Relaxed structures from a DFT study of the fcc Ir(111) / about 15 Å of melt-quenched TaN / fcc Ir(111) junction

They can include metastable forms and reference structures, such as a clean host or a free molecule. Learned potentials proposed many of the starting structures, and made any amorphous part.

One of the parted halves (Ir72N48Ta48), relaxed in r2SCAN with the first 24 atoms held:
168
Lattice="9.4182 0 0 -4.7091 8.1564 0 0 0 49" pbc="T T F"
Ir 1.319 0.601 39.778
Ir 6.028 0.601 39.778
Ir -1.036 1.96 39.778
Ir 3.673 1.96 39.778
Ir 1.319 3.32 39.778
Ir 6.028 3.32 39.778
Ir -1.036 4.679 39.778
Ir 3.673 4.679 39.778
Ir -3.39 6.039 39.778
Ir 1.319 6.039 39.778
Ir -1.036 7.398 39.778
Ir 3.673 7.398 39.778
Ir 2.889 0.601 41.998
Ir 7.598 0.601 41.998
Ir 0.534 1.96 41.998
Ir 5.243 1.96 41.998
Ir -1.821 3.32 41.998
Ir 2.889 3.32 41.998
Ir 0.534 4.679 41.998
Ir 5.243 4.679 41.998
Ir -1.821 6.039 41.998
Ir 2.889 6.039 41.998
Ir -4.175 7.398 41.998
Ir 0.534 7.398 41.998
Ir 1.337 7.832 15.218
Ir 6.151 5.061 15.319
Ir 3.747 6.467 15.387
Ir 3.744 1.03 15.548
Ir 1.405 2.344 15.507
Ir -0.933 3.79 15.45
Ir 8.47 1.026 15.599
Ir 6.105 2.367 15.63
Ir 1.388 5.148 15.606
Ir -0.963 6.475 15.599
Ir 3.819 3.751 15.676
Ir -3.326 7.8 15.704
Ta 5.151 5.693 17.448
Ta 2.288 7.529 17.4
Ta 7.642 2.718 17.633
Ta 2.197 3.677 17.628
Ta -0.318 5.204 17.733
Ta 0.611 1.141 17.788
Ta 4.713 1.967 17.803
Ta -1.641 7.887 17.783
N 0.151 3.163 18.204
N 3.315 5.949 18.421
N 0.44 7.941 18.4
N 2.58 1.723 18.526
N -2.327 4.612 18.526
N 8.106 0.754 18.578
N -3.592 7.323 18.789
Ta 1.771 5.297 19.818
Ta 5.877 3.63 19.885
Ta -2.213 6.151 19.908
N -0.225 5.687 19.981
N 4.945 1.751 20.076
Ta 4.322 6.7 20.218
Ta 7.093 1.028 20.275
Ta 3.149 2.808 20.302
N 4.067 4.637 20.606
Ta 0.069 7.8 20.57
N 2.18 7.074 20.702
N 7.507 2.872 20.98
N 1.385 3.83 21.039
N 8.791 0.299 21.436
Ta -0.543 4.355 21.638
N -3.514 6.532 21.646
N 3.231 0.086 22.003
Ta 1.217 0.688 22.258
N 6.043 0.755 22.346
Ta 4.876 4.651 22.566
Ta 2.759 7.416 22.743
N 0.075 2.61 22.936
N -0.04 5.863 22.916
Ta 4.262 1.578 23.023
Ta 1.988 3.549 22.972
N 2.965 5.386 23.002
Ta 7.233 2.404 23.061
N -2.279 4.408 23.152
Ta -2.127 6.418 23.166
N 1.379 0.048 24.084
N 3.774 3.26 24.092
N 8.064 0.928 24.324
N 5.324 5.647 24.456
N 4.37 0.565 24.788
Ta 0.354 2.053 24.915
N 6.09 2.595 24.915
N 1.306 4.125 24.881
Ta 0.472 5.924 24.881
N 2.236 6.908 24.982
Ta 4.406 7.438 25.083
Ta 3.343 4.983 25.156
N -1.508 6.166 25.338
Ta 6.348 0.702 25.535
Ta 6.599 4.441 25.503
Ta 2.588 0.102 25.782
Ta 4.225 2.415 26.092
N -0.844 3.131 26.14
N 2.087 2.046 26.277
N 4.083 6.296 26.83
Ta 1.171 3.829 26.949
N 7.261 0.441 27.347
Ta 2.035 6.523 27.414
N -2.746 4.807 27.491
Ta -0.925 6.134 27.457
N -2.603 7.563 27.57
Ta -1.436 3.227 28.091
Ta 4.598 7.982 28.133
N 4.176 2.617 28.215
Ta 4.241 4.756 28.211
Ta 5.554 1.013 28.375
Ta 2.268 1.545 28.374
N 0.343 2.212 28.46
N 2.186 4.744 28.55
N 0.449 7.101 28.613
Ta -2.867 6.26 29.322
N -1.026 4.918 29.474
N 6.707 2.319 29.575
N 1.518 0.119 29.727
N 8.55 0.182 30.041
N 5.425 4.674 30.003
N 2.447 2.379 30.285
N 4.834 0.779 30.378
Ta -0.101 6.364 30.59
Ta 0.421 1.7 30.73
Ta 4.522 2.889 30.664
Ta 2.044 4.44 30.661
Ta 4.14 6.36 30.8
Ta -2.116 3.877 30.938
N 1.94 6.59 30.908
Ta 6.847 0.588 31.008
Ta 2.935 0.375 31.109
Ir -3.338 6.083 32.644
Ir -1.064 1.966 32.909
Ir 3.67 4.635 32.885
Ir 1.351 6.022 32.902
Ir 1.271 0.63 33.118
Ir 1.296 3.315 33.069
Ir 5.968 3.3 33.072
Ir -1.019 4.729 33.104
Ir 3.707 1.983 33.194
Ir -0.974 7.332 33.188
Ir 3.711 7.376 33.21
Ir 6.014 0.605 33.34
Ir -1.811 3.332 35.345
Ir 2.864 3.324 35.349
Ir 0.563 4.692 35.316
Ir 5.256 4.689 35.293
Ir 2.911 6.033 35.35
Ir 2.886 0.599 35.386
Ir 7.607 0.621 35.4
Ir 0.52 1.963 35.36
Ir 5.237 1.983 35.43
Ir -1.834 6.028 35.351
Ir -4.156 7.392 35.353
Ir 0.535 7.379 35.418
Ir -0.247 0.598 37.58
Ir 4.455 0.593 37.598
Ir 2.096 1.965 37.581
Ir 6.812 1.979 37.595
Ir -0.248 3.329 37.574
Ir 4.456 3.341 37.579
Ir -2.608 4.682 37.575
Ir 2.113 4.682 37.578
Ir -0.25 6.024 37.585
Ir 4.458 6.032 37.577
Ir -2.608 7.393 37.584
Ir 2.118 7.392 37.591

One of the parted halves (Ir72N48Ta48), relaxed in r2SCAN with the first 24 atoms held:
168
Lattice="9.4182 0 0 -4.7091 8.1564 0 0 0 49" pbc="T T F"
Ir 3.139 0 6.5
Ir 7.849 0 6.5
Ir 0.785 1.359 6.5
Ir 5.494 1.359 6.5
Ir -1.57 2.719 6.5
Ir 3.139 2.719 6.5
Ir 0.785 4.078 6.5
Ir 5.494 4.078 6.5
Ir -1.57 5.438 6.5
Ir 3.139 5.438 6.5
Ir -3.924 6.797 6.5
Ir 0.785 6.797 6.5
Ir 1.57 0 8.72
Ir 6.279 0 8.72
Ir -0.785 1.359 8.72
Ir 3.924 1.359 8.72
Ir 1.57 2.719 8.72
Ir 6.279 2.719 8.72
Ir -0.785 4.078 8.72
Ir 3.924 4.078 8.72
Ir -3.139 5.438 8.72
Ir 1.57 5.438 8.72
Ir -0.785 6.797 8.72
Ir 3.924 6.797 8.72
Ir -0.003 0.008 10.929
Ir 4.712 0 10.915
Ir 2.348 1.353 10.92
Ir 7.06 1.352 10.921
Ir 0.002 2.723 10.915
Ir 4.708 2.722 10.912
Ir 2.352 4.078 10.91
Ir 7.065 4.074 10.903
Ir -0.001 5.434 10.919
Ir 4.719 5.447 10.915
Ir -2.357 6.795 10.923
Ir 2.358 6.79 10.907
Ir 5.491 1.379 13.135
Ir 3.136 2.7 13.12
Ir 7.859 2.694 13.125
Ir 0.778 4.077 13.137
Ir 5.517 4.094 13.112
Ir -1.598 5.422 13.127
Ir 3.177 5.437 13.105
Ir 0.811 6.825 13.113
Ir -1.568 8.148 13.137
Ir 0.796 1.352 13.191
Ir -3.921 6.821 13.16
Ir 3.135 8.142 13.16
Ir 3.94 4.081 15.257
Ir 1.599 5.48 15.269
Ir -0.726 6.706 15.289
Ir 3.924 1.403 15.403
Ir 8.598 1.355 15.399
Ir 1.629 2.792 15.399
Ir 6.301 2.788 15.425
Ir -0.854 4.078 15.381
Ir 6.242 0.03 15.452
Ir -3.133 8.141 15.464
Ir 6.255 5.47 15.582
Ir 3.944 6.789 15.636
N 1.75 3.363 17.465
Ta -1.169 7.879 17.478
Ta 0.302 1.884 17.583
Ta 0.182 4.962 17.557
Ta 3.196 4.962 17.573
Ta 5.45 1.734 17.657
Ta 2.653 7.799 17.741
Ta 6.73 4.221 17.867
Ta -3.79 6.972 17.927
N 1.524 6.269 18.29
N 1.882 0.683 18.386
N 4.642 3.531 18.368
N -1.542 5.97 18.41
N -0.726 3.416 18.665
N 8.913 0.427 18.781
Ta 2.859 2.5 18.992
N 4.158 0.859 19.172
Ta 7.573 1.973 19.696
N 2.767 4.462 19.675
Ta 4.84 4.85 20.036
N 6.662 3.888 20.101
N -3.531 6.638 20.163
N 2.221 8.117 20.228
Ta 1.561 6.156 20.31
Ta 2.466 0.023 20.388
Ta -1.108 5.135 20.382
N 1.858 2.168 20.686
Ta 4.156 7.659 20.723
N -0.342 7.064 20.849
Ta 5.259 0.868 20.882
N 4.53 2.762 21.451
N 0.697 4.712 21.55
N 3.396 5.829 21.597
Ta 2.657 3.832 21.762
Ta 6.727 3.071 22.213
Ta 0.705 1.521 22.295
N -1.878 5.073 22.311
N 2.455 0.336 22.437
N 4.221 8.128 22.716
N 5.999 1.09 22.942
N -0.946 2.589 23.17
Ta 3.949 1.996 23.403
Ta -0.058 4.459 23.411
Ta -1.994 6.729 23.389
N 1.784 2.969 23.457
Ta 3.851 6.314 23.562
N 4.087 4.09 23.672
Ta 0.762 7.487 23.874
Ta 7.925 0.916 24.398
N 5.718 6.378 24.38
N 1.31 5.514 24.508
N 3.787 0.221 24.709
N -1.522 5.097 24.92
Ta 5.71 4.131 24.974
Ta 2.628 3.979 25.146
N 0.407 0.955 25.272
N 3.637 5.76 25.516
N 6.878 2.542 25.565
Ta 2.323 0.95 25.896
Ta 5.301 1.315 25.942
Ta 1.924 6.663 26.281
Ta 4.891 7.135 26.269
N 7.757 0.209 26.545
Ta -1.686 5.538 26.73
Ta -0.652 2.022 26.872
N -2.494 7.438 27.017
N 2.52 4.359 27.19
N 5.735 5.022 27.155
N 0.191 6.105 27.241
N 1.186 2.104 27.741
N -1.11 3.835 27.739
N 5.339 1.509 27.979
Ta 3.265 2.503 28.107
Ta 6.269 3.342 28.291
Ta 0.818 4.416 28.274
Ta 3.85 5.457 28.433
Ta -0.165 7.778 28.402
N 4.559 7.401 28.62
Ta 7.244 0.386 28.671
Ta 1.663 0.171 28.929
N 4.534 3.589 29.41
N -1.773 6.997 29.88
N 2.384 1.75 30.041
N 5.524 0.192 30.179
N 7.027 3.808 30.182
N 8.223 1.339 30.264
N 0.841 4.213 30.288
N 3.613 5.659 30.431
Ta 1.66 6.423 30.781
Ta 2.896 3.695 30.866
Ta -0.965 5.24 30.861
Ta 4.173 7.634 30.946
Ta 0.453 2.209 31.061
Ta 5.49 4.87 31.059
Ta 6.451 1.864 31.183
Ta 3.547 0.381 31.27
Ir 0.075 6.408 32.925
Ir 2.446 2.297 33.042
Ir 4.756 3.603 32.982
Ir 2.441 7.773 32.996
Ir 0.066 3.697 33.118
Ir -2.267 5.062 33.082
Ir 2.391 5.053 33.085
Ir 4.832 6.392 33.112
Ir 0.105 0.909 33.16
Ir 4.901 0.974 33.281
Ir -2.275 7.733 33.274
Ir 7.254 2.327 33.393

One of the parted halves (Ir48), relaxed in r2SCAN with the first 24 atoms held:
48
Lattice="9.4182 0 0 -4.7091 8.1564 0 0 0 49" pbc="T T F"
Ir 0.184 0.911 39.914
Ir 4.893 0.911 39.914
Ir 2.539 2.271 39.914
Ir 7.248 2.271 39.914
Ir 0.184 3.63 39.914
Ir 4.893 3.63 39.914
Ir -2.17 4.989 39.914
Ir 2.539 4.989 39.914
Ir 0.184 6.349 39.914
Ir 4.893 6.349 39.914
Ir -2.17 7.708 39.914
Ir 2.539 7.708 39.914
Ir 1.754 0.911 42.134
Ir 6.463 0.911 42.134
Ir -0.601 2.271 42.134
Ir 4.108 2.271 42.134
Ir 1.754 3.63 42.134
Ir 6.463 3.63 42.134
Ir -0.601 4.989 42.134
Ir 4.108 4.989 42.134
Ir -2.955 6.349 42.134
Ir 1.754 6.349 42.134
Ir -0.601 7.708 42.134
Ir 4.108 7.708 42.134
Ir 1.753 0.911 35.552
Ir 6.462 0.911 35.552
Ir -0.601 2.271 35.552
Ir 4.108 2.271 35.552
Ir 1.753 3.63 35.552
Ir 6.463 3.63 35.552
Ir -0.601 4.989 35.552
Ir 4.108 4.99 35.553
Ir -2.956 6.349 35.552
Ir 1.753 6.349 35.553
Ir -0.601 7.709 35.552
Ir 4.108 7.709 35.552
Ir 3.326 0.911 37.731
Ir 8.035 0.911 37.732
Ir 0.972 2.271 37.731
Ir 5.681 2.271 37.731
Ir -1.383 3.63 37.731
Ir 3.326 3.63 37.732
Ir 0.972 4.99 37.732
Ir 5.681 4.989 37.731
Ir -1.383 6.349 37.731
Ir 3.326 6.349 37.732
Ir -3.737 7.708 37.731
Ir 0.972 7.708 37.732
